Relaxed surfaces of CoNi3Zr4Ge4 (P-43m)

Miller indices refer to the conventional cell with roughly a = 5.9 Å. A slab's termination, or an adsorbate's site, needn't be the most stable one. Unless it was free, the lattice is the bulk crystal's, which may come from another functional.

A (100) slab (2 Co, 8 Ge, 6 Ni and 8 Zr atoms, net moment 0.3 μB), relaxed in r2SCAN:
24
Lattice="5.8664 0 0 0 5.8664 0 0 0 26.7328" pbc="T T F"
Ni 2.933 0 7.748
Ge 1.494 1.431 8.991
Zr 4.503 1.514 9.03
Zr 1.363 4.353 9.03
Ge 4.373 4.435 8.991
Co 0 0 10.431
Ni 2.933 2.933 10.431
Zr 1.462 1.46 11.911
Ge 4.412 1.463 11.894
Ge 1.454 4.404 11.894
Zr 4.405 4.406 11.911
Ni 2.933 0 13.367
Ni 0 2.933 13.366
Ge 1.463 1.454 14.839
Zr 4.406 1.462 14.822
Zr 1.46 4.405 14.822
Ge 4.404 4.412 14.839
Co 0 0 16.302
Ni 2.933 2.933 16.301
Zr 1.514 1.363 17.703
Ge 4.435 1.494 17.742
Ge 1.431 4.373 17.742
Zr 4.353 4.503 17.703
Ni 0 2.933 18.985

A (100) slab (2 Co, 8 Ge, 6 Ni and 8 Zr atoms, net moment 0.7 μB), relaxed in r2SCAN with the first 12 atoms held:
24
Lattice="5.8664 0 0 0 5.8664 0 0 0 25.2779" pbc="T T F"
Co 0 0 10.433
Ni 2.933 2.933 10.433
Ge 4.42 1.446 11.879
Zr 1.478 1.478 11.912
Ge 1.446 4.42 11.879
Zr 4.388 4.388 11.912
Ni 2.933 0 13.366
Ni 0 2.933 13.366
Zr 4.388 1.478 14.821
Zr 1.478 4.388 14.821
Ge 1.446 1.446 14.854
Ge 4.42 4.42 14.854
Ni 2.933 0 7.67
Ni 0 2.933 7.67
Ge 1.461 1.461 8.933
Ge 4.406 4.406 8.933
Zr 4.426 1.44 9.045
Zr 1.44 4.426 9.045
Co 0 0 16.326
Ni 2.933 2.933 16.307
Zr 1.457 1.457 17.734
Ge 4.408 1.459 17.727
Ge 1.459 4.408 17.727
Zr 4.409 4.409 17.734

A (111) slab (4 Co, 16 Ge, 12 Ni and 16 Zr atoms, net moment 3.9 μB), relaxed in r2SCAN with the first 24 atoms held:
48
Lattice="8.2964 0 0 4.1482 7.1849 0 0 0 26.8967" pbc="T T F"
Zr 2.058 1.188 10.887
Zr 6.239 1.188 10.887
Zr 4.148 4.809 10.887
Zr 8.296 4.79 10.914
Co 4.148 2.395 11.74
Ni 8.296 2.395 11.74
Ni 6.222 5.987 11.74
Ni 10.37 5.987 11.74
Ge 0 0 12.623
Ge 4.148 0.034 12.575
Ge 2.103 3.576 12.575
Ge 6.193 3.576 12.575
Zr 4.148 2.395 14.301
Zr 8.296 2.414 14.274
Zr 6.239 5.978 14.274
Zr 10.354 5.978 14.274
Co 0 0 15.127
Ni 4.148 0 15.127
Ni 2.074 3.592 15.127
Ni 6.222 3.592 15.127
Ge 2.045 1.181 15.962
Ge 6.251 1.181 15.962
Ge 4.148 4.823 15.962
Ge 8.296 4.79 16.01
Zr 0 0 7.59
Zr 6.24 3.603 7.597
Zr 10.353 3.603 7.597
Zr 8.296 7.164 7.597
Ni 2.072 1.197 8.327
Ni 6.224 1.197 8.327
Ni 4.148 4.792 8.327
Co 8.296 4.79 8.394
Ge 4.148 2.395 9.231
Ge 8.296 2.408 9.195
Ge 6.234 5.981 9.195
Ge 10.359 5.981 9.195
Zr 0 0 17.655
Zr 6.234 3.599 17.674
Zr 10.359 3.599 17.674
Zr 8.296 7.171 17.674
Ni 2.077 1.199 18.552
Ni 6.219 1.199 18.552
Ni 4.148 4.786 18.552
Co 8.296 4.79 18.733
Ge 4.148 2.395 19.06
Ge 8.296 2.375 19.085
Ge 6.205 5.997 19.085
Ge 10.387 5.997 19.085

A (110) slab (3 Co, 12 Ge, 9 Ni and 12 Zr atoms, net moment 2.7 μB), relaxed in r2SCAN with the first 12 atoms held:
36
Lattice="5.8664 0 0 0 8.2964 0 0 0 25.3995" pbc="T T F"
Ni 0 0 11.648
Ge 1.446 2.103 11.648
Zr 4.388 2.058 11.648
Co 0 4.148 11.648
Ge 1.446 6.193 11.648
Zr 4.388 6.239 11.648
Zr 1.478 0 13.706
Ni 2.933 2.074 13.722
Zr 1.478 4.148 13.739
Ge 4.42 4.148 13.693
Ni 2.933 6.222 13.722
Ge 4.42 0 13.751
Co 0.106 0 7.524
Zr 4.342 2.056 7.535
Zr 4.342 6.24 7.535
Ge 1.317 2.091 7.556
Ni 5.859 4.148 7.603
Ge 1.317 6.205 7.556
Ge 4.413 0 9.537
Ni 2.968 2.069 9.543
Ni 2.968 6.227 9.543
Zr 1.46 0 9.625
Zr 1.47 4.148 9.62
Ge 4.42 4.148 9.601
Co 0.05 0 15.84
Ge 1.465 2.052 15.801
Zr 4.433 2.076 15.761
Ni 0.046 4.148 15.828
Ge 1.465 6.244 15.801
Zr 4.433 6.221 15.761
Ge 4.202 0 17.703
Zr 1.354 0 17.826
Ni 2.93 2.076 17.755
Zr 1.394 4.148 17.842
Ge 4.234 4.148 17.792
Ni 2.93 6.22 17.755

A (221) slab (6 Co, 24 Ge, 18 Ni and 24 Zr atoms, net moment 2.7 μB), relaxed in r2SCAN with the first 28 atoms held:
72
Lattice="8.2964 0 0 4.1482 12.4445 0 0 0 26.7709" pbc="T T F"
Zr 2.091 1.372 11.411
Zr 6.206 1.372 11.411
Ge 4.148 7.634 11.394
Ge 8.296 7.615 11.449
Ni 4.148 2.765 11.904
Co 8.296 2.765 11.904
Ge 2.045 4.129 12.386
Ge 6.251 4.129 12.386
Zr 4.148 10.376 12.412
Zr 8.296 10.387 12.381
Ni 6.222 11.753 12.881
Ni 10.37 11.753 12.881
Ge 8.296 0.72 13.35
Ge 4.148 0.701 13.405
Zr 6.206 6.903 13.366
Zr 10.387 6.903 13.366
Ni 4.148 8.296 13.859
Co 8.296 8.296 13.859
Zr 4.148 3.473 14.336
Ge 6.251 9.66 14.341
Ge 10.341 9.66 14.341
Zr 8.296 3.462 14.368
Ni 2.074 4.84 14.837
Ni 6.222 4.84 14.837
Ge 8.296 6.251 15.305
Zr 6.206 12.433 15.322
Zr 10.387 12.433 15.322
Ge 4.148 6.232 15.36
Zr 2.098 2.74 7.614
Zr 6.198 2.74 7.614
Ni 8.296 4.101 8.119
Co 4.148 4.224 8.072
Ge 2.059 5.364 8.542
Ge 6.238 5.364 8.542
Zr 4.148 11.739 8.581
Zr 8.296 11.746 8.556
Ni 2.082 0.673 8.954
Ni 6.214 0.673 8.954
Ge 4.148 2.082 9.456
Ge 8.296 2.061 9.513
Zr 6.203 8.289 9.453
Zr 10.39 8.289 9.453
Ni 8.296 9.66 9.927
Co 4.148 9.684 9.983
Ge 6.215 11.026 10.425
Ge 10.378 11.026 10.425
Zr 4.148 4.839 10.505
Zr 8.296 4.83 10.505
Ni 6.219 6.269 10.908
Ni 10.374 6.269 10.908
Ni 8.296 1.389 15.83
Co 4.148 1.375 15.851
Ge 2.099 2.717 16.279
Ge 6.198 2.717 16.279
Zr 4.148 8.983 16.31
Zr 8.296 8.976 16.3
Ni 6.22 10.377 16.874
Ni 10.373 10.377 16.874
Ge 8.296 11.654 17.073
Ge 4.148 11.652 17.164
Zr 2.072 5.496 17.284
Zr 6.225 5.496 17.284
Ni 8.296 6.884 17.801
Co 4.148 6.935 17.912
Ge 6.226 8.174 18.002
Ge 10.366 8.174 18.002
Zr 4.148 1.876 18.159
Zr 8.296 1.906 18.181
Ni 2.068 3.419 18.622
Ni 6.229 3.419 18.622
Ge 4.148 4.572 18.928
Ge 8.296 4.6 18.947
